Relaxed surfaces of TaSe5 (Cmcm)

Miller indices refer to the conventional cell with roughly a = 3.5 Å, b = 14.7 Å, c = 12.7 Å. A slab's termination, or an adsorbate's site, needn't be the most stable one. Unless it was free, the lattice is the bulk crystal's, which may come from another functional.

A (041) slab (40 Se and 8 Ta atoms), relaxed in r2SCAN+rVV10 with the first 26 atoms held:
48
Lattice="3.525 0 0 1.7625 25.9784 0 0 0 31.358" pbc="T T F"
Ta 1.762 19.688 12.262
Ta 3.525 13.281 12.589
Se 3.525 15.867 13.174
Se 3.525 21.239 13.542
Se 3.525 7.073 13.659
Se 1.762 9.517 13.713
Se 1.762 1.867 13.957
Se 3.525 18.986 14.147
Se 3.525 11.336 14.391
Se 1.762 13.78 14.446
Se 3.525 25.592 14.562
Se 1.762 4.986 14.93
Ta 1.762 7.572 15.515
Ta 3.525 1.165 15.843
Se 3.525 3.751 16.428
Se 3.525 9.124 16.796
Se 1.762 20.936 16.912
Se 3.525 23.38 16.967
Se 3.525 15.73 17.211
Se 3.525 6.87 17.401
Se 1.762 25.199 17.645
Se 1.762 1.664 17.699
Se 3.525 13.477 17.816
Se 3.525 18.849 18.184
Ta 3.525 21.435 18.769
Ta 1.762 15.028 19.096
Se 3.525 0.13 7.559
Se 1.762 23.839 8.137
Ta 3.525 25.365 9.464
Se 3.525 19.271 10.376
Se 1.762 21.634 10.497
Se 1.762 13.989 10.709
Se 3.525 0.426 10.97
Se 3.525 23.496 11.235
Se 1.762 11.732 11.303
Se 1.762 17.133 11.639
Se 1.762 17.584 19.72
Se 1.762 22.985 20.055
Se 1.762 8.622 20.23
Se 3.525 11.274 20.224
Se 1.762 20.728 20.65
Se 1.762 13.095 20.894
Se 3.525 15.401 20.997
Se 3.525 6.7 21.487
Ta 3.525 9.316 22.048
Se 1.762 5.632 22.897
Se 1.762 10.817 23.359
Se 1.762 8.483 23.855
